Relaxed point defects in Sc3Hf5N8 (R-3m)

Each is one defect in a periodic cell, named by the atoms that it adds and removes. Nearby atoms may have rearranged, and its site needn't be the most stable one. Unless it was free, the lattice is the bulk crystal's, which may come from another functional.

One Hf vacancy (Hf29N48Sc18), relaxed in r2SCAN:
95
Lattice="3.1897 -9.2079 5.2126 -6.3794 -7.3664 -5.2126 6.3794 -7.3664 -5.2126" pbc="T T T"
Sc 1.632 -13.827 -7.875
Hf 0 -11.05 -7.819
Sc 3.187 -11.02 -7.798
N -3.189 -9.332 -6.551
N 1.608 -17.488 -6.501
N 0.001 -14.73 -6.478
N 3.188 -14.738 -6.521
N -1.58 -11.974 -6.5
N 1.582 -11.964 -6.498
N -0.013 -9.21 -6.503
N 3.189 -9.197 -6.483
Hf 3.19 -18.418 -5.213
Hf -1.599 -15.653 -5.194
Hf 1.595 -15.653 -5.213
Hf 0 -12.889 -5.213
Hf 3.194 -12.886 -5.23
Hf -4.74 -10.059 -5.22
Hf -1.636 -10.06 -5.221
Hf 1.584 -10.117 -5.201
Hf 4.794 -10.116 -5.2
Hf -0.086 -7.368 -5.213
Hf 3.19 -7.366 -5.213
N 3.203 -22.097 -3.923
N 1.607 -19.343 -3.927
N 4.77 -19.333 -3.925
N 0.001 -16.569 -3.904
N 3.189 -16.577 -3.947
N -1.583 -13.813 -3.92
N 1.582 -13.819 -3.924
N 4.795 -13.807 -3.933
N -0.001 -11.061 -3.941
N -3.19 -11.029 -3.929
N 3.19 -11.042 -3.92
N 6.381 -11.049 -3.944
N -4.848 -8.342 -3.869
N -1.532 -8.344 -3.871
N 1.6 -8.292 -3.925
N 4.78 -8.29 -3.922
Hf -3.188 -9.16 -2.672
Sc -1.634 -6.461 -2.665
Sc 1.558 -17.48 -2.55
Sc 4.773 -17.478 -2.596
Sc 3.212 -14.718 -2.627
Hf 6.38 -14.726 -2.62
Sc -1.595 -11.97 -2.606
Sc 1.602 -11.988 -2.599
Sc 4.785 -11.97 -2.606
Sc 7.967 -11.953 -2.613
Sc 0.023 -9.224 -2.587
Hf 3.189 -9.215 -2.592
Sc 6.357 -9.222 -2.586
Sc 1.585 -6.463 -2.618
Sc 4.796 -6.463 -2.616
Hf 0 -3.683 -2.606
Sc 3.192 -3.713 -2.628
Sc -1.556 -17.48 -2.547
Hf -0.001 -14.781 -2.54
N 4.789 -15.651 -1.29
N -1.657 -15.596 -1.342
N 1.659 -15.599 -1.344
N 7.97 -15.649 -1.288
N -3.188 -12.88 -1.272
N 0.001 -12.911 -1.283
N 3.188 -12.891 -1.268
N 6.379 -12.899 -1.293
N -1.607 -10.127 -1.292
N 1.604 -10.139 -1.283
N 4.774 -10.133 -1.279
N -0.001 -7.363 -1.282
N 3.192 -7.374 -1.292
N -1.583 -4.592 -1.295
N 1.582 -4.601 -1.296
N 0.014 -1.844 -1.288
Hf -3.104 -16.573 0
Hf -1.553 -13.88 0.008
Hf 1.551 -13.882 0.008
Hf 4.776 -13.825 -0.013
Hf 7.986 -13.824 -0.011
Hf 0.004 -11.058 0.012
Hf 3.189 -11.051 0.004
Hf 6.375 -11.055 0.017
Hf -1.591 -8.288 -0.018
Hf 1.595 -8.287 0
Hf 0 -5.523 -0.004
Hf 3.185 -5.516 -0.012
N 3.176 -14.73 1.288
N 6.38 -14.744 1.271
N -0.001 -14.609 1.338
N 1.608 -11.974 1.296
N 4.773 -11.982 1.295
N -0.002 -9.2 1.292
N 3.191 -9.211 1.282
N 1.585 -6.435 1.283
Sc 1.605 -10.112 2.618
Sc 3.167 -7.351 2.587

One Sc vacancy (Hf30N48Sc17), relaxed in r2SCAN:
95
Lattice="3.1897 -9.2079 5.2126 -6.3794 -7.3664 -5.2126 6.3794 -7.3664 -5.2126" pbc="T T T"
Sc 1.588 -13.812 -7.802
N 1.601 -17.495 -6.5
N 0.003 -14.735 -6.483
N 3.189 -14.743 -6.492
N -1.597 -11.954 -6.521
N 1.589 -11.966 -6.499
N -3.187 -9.201 -6.492
N 0.001 -9.203 -6.513
N 3.188 -9.212 -6.487
Hf 3.193 -18.445 -5.232
Hf -1.587 -15.637 -5.206
Hf 1.628 -15.639 -5.16
Hf 4.754 -15.641 -5.162
Hf -0.023 -12.875 -5.232
Hf 3.191 -12.926 -5.162
Hf -1.6 -10.113 -5.217
Hf 1.595 -10.129 -5.213
Hf 4.79 -10.144 -5.208
Hf -3.213 -7.38 -5.192
Hf 3.213 -7.382 -5.193
Hf 6.38 -7.374 -5.205
N 3.191 -16.655 -4.014
N 1.527 -13.787 -3.976
N 4.852 -13.79 -3.978
N 3.189 -22.092 -3.92
N 1.601 -19.338 -3.929
N 4.779 -19.343 -3.922
N 0.013 -16.561 -3.916
N -1.58 -13.814 -3.92
N 3.189 -11.055 -3.913
N 6.377 -11.056 -3.933
N -3.188 -11.042 -3.92
N 0.002 -11.045 -3.938
N -4.786 -8.299 -3.901
N -1.601 -8.286 -3.922
N 1.6 -8.291 -3.926
N 4.786 -8.303 -3.904
Sc 0 -20.253 -2.609
Hf 3.188 -20.244 -2.619
Sc -1.585 -17.481 -2.594
Sc 1.625 -17.446 -2.609
Sc 4.756 -17.449 -2.609
Hf 0.065 -14.732 -2.604
Hf 6.315 -14.734 -2.609
Sc -1.584 -11.982 -2.619
Sc 1.624 -12.016 -2.604
Sc 4.754 -12.019 -2.604
Hf -3.191 -9.216 -2.594
Sc 0.001 -9.208 -2.606
Hf 3.191 -9.221 -2.594
Sc 6.379 -9.212 -2.604
Sc -1.595 -6.446 -2.606
Sc 1.602 -6.445 -2.623
Sc 4.785 -6.446 -2.606
Sc -3.19 -3.683 -2.607
N 7.96 -15.651 -1.293
N -1.58 -15.648 -1.291
N -3.189 -12.906 -1.289
N 0.013 -12.903 -1.298
N 6.367 -12.904 -1.297
N -1.601 -10.124 -1.295
N 1.6 -10.122 -1.291
N 4.779 -10.127 -1.283
N -0.003 -7.369 -1.279
N 3.19 -7.374 -1.293
N -1.589 -4.605 -1.29
N 1.597 -4.592 -1.312
N -0.002 -1.849 -1.293
N 1.528 -15.676 -1.235
N 4.852 -15.679 -1.236
N 3.189 -12.81 -1.199
Hf 3.189 -16.54 -0.05
Hf 1.625 -13.825 -0.05
Hf 4.752 -13.826 -0.053
Hf -1.584 -13.826 -0.005
Hf 7.966 -13.828 -0.007
Hf 0 -11.05 0
Hf 3.187 -11.02 0.019
Hf 6.379 -11.05 0
Hf 1.584 -8.273 0.005
Hf 0.024 -5.512 -0.021
Hf 3.189 -5.517 -0.008
Hf 1.595 -2.762 0
N 0.003 -14.73 1.279
N 3.19 -14.722 1.279
N 6.376 -14.73 1.27
N 1.601 -11.975 1.295
N 4.778 -11.97 1.287
N -0.013 -9.196 1.298
N 3.189 -9.193 1.289
N 1.58 -6.451 1.291
Hf 3.191 -12.883 2.594
Sc 1.584 -10.117 2.619
Sc 3.19 -7.366 2.606
Sc 1.585 -4.618 2.594

One N vacancy (Hf30N47Sc18), relaxed in r2SCAN:
95
Lattice="3.1897 -9.2079 5.2126 -6.3794 -7.3664 -5.2126 6.3794 -7.3664 -5.2126" pbc="T T T"
Sc 0.005 -16.575 -7.813
Sc 1.598 -13.814 -7.81
Sc -3.182 -11.048 -7.814
N 1.573 -17.492 -6.512
N -0.006 -14.732 -6.487
N 3.179 -14.716 -6.511
N -1.586 -11.969 -6.503
N 1.587 -11.965 -6.505
N -3.191 -9.205 -6.488
N 0.001 -9.217 -6.503
N 3.192 -9.209 -6.484
Hf 1.602 -21.163 -5.218
Hf 0.019 -18.413 -5.213
Hf 3.181 -18.415 -5.2
Hf 1.622 -15.673 -5.226
Hf -1.595 -15.649 -5.211
Hf 4.78 -15.649 -5.204
Hf 0 -12.886 -5.212
Hf 3.194 -12.909 -5.215
Hf -4.776 -10.135 -5.2
Hf -1.598 -10.127 -5.188
Hf 1.591 -10.133 -5.206
Hf 4.787 -10.123 -5.211
Hf -6.369 -7.364 -5.21
Hf -3.184 -7.371 -5.205
Hf -0.008 -7.368 -5.209
Hf 3.182 -7.366 -5.211
N 3.19 -22.089 -3.92
N 4.782 -19.354 -3.897
N 1.601 -19.336 -3.914
N -0.004 -16.562 -3.921
N 3.178 -16.566 -3.909
N -1.589 -13.822 -3.921
N 1.586 -13.818 -3.924
N 4.788 -13.817 -3.918
N -3.192 -11.051 -3.924
N 0.003 -11.053 -3.94
N 6.374 -11.051 -3.939
N 3.195 -11.045 -3.923
N -4.792 -8.28 -3.921
N -1.6 -8.283 -3.927
N 1.602 -8.284 -3.923
N 4.778 -8.289 -3.921
Sc 6.37 -20.255 -2.608
Hf 3.193 -20.247 -2.618
Sc 1.602 -17.493 -2.616
Sc 4.786 -17.496 -2.628
Hf 0.002 -14.728 -2.599
Sc 3.193 -14.741 -2.615
Hf 6.378 -14.739 -2.621
Sc -4.767 -11.956 -2.594
Sc -1.597 -12.016 -2.637
Sc 1.579 -11.955 -2.597
Sc 4.784 -11.974 -2.607
Hf -3.232 -9.184 -2.632
Sc 0.041 -9.183 -2.64
Hf 3.179 -9.211 -2.604
Sc -1.593 -6.468 -2.6
Sc 1.595 -6.449 -2.597
Sc 4.78 -6.444 -2.614
Hf -0.008 -3.682 -2.606
N 1.587 -15.651 -1.29
N 7.968 -15.654 -1.282
N -1.587 -15.649 -1.295
N 4.793 -15.644 -1.291
N -3.195 -12.905 -1.286
N 0.006 -12.907 -1.299
N 3.195 -12.893 -1.275
N 6.374 -12.902 -1.295
N 1.611 -10.129 -1.299
N 4.778 -10.125 -1.289
N 0.006 -7.354 -1.282
N 3.195 -7.373 -1.288
N -1.587 -4.6 -1.286
N 1.585 -4.593 -1.302
N -0.002 -1.85 -1.29
Hf -1.599 -13.784 -0.009
Hf 1.587 -13.802 -0.006
Hf 4.788 -13.809 0.007
Hf 0.038 -11.073 0.034
Hf 3.178 -11.046 -0.004
Hf 1.571 -8.306 -0.014
Hf 0 -5.54 0
Hf 3.184 -5.519 0.006
N 0 -14.733 1.273
N 3.19 -14.722 1.291
N 6.379 -14.731 1.276
N 1.607 -11.979 1.31
N 4.779 -11.973 1.292
N 0.012 -9.196 1.313
N 3.196 -9.207 1.277
N 1.586 -6.452 1.291
Sc 1.589 -10.123 2.597
Sc 4.783 -10.136 2.609
Sc 3.184 -7.363 2.606
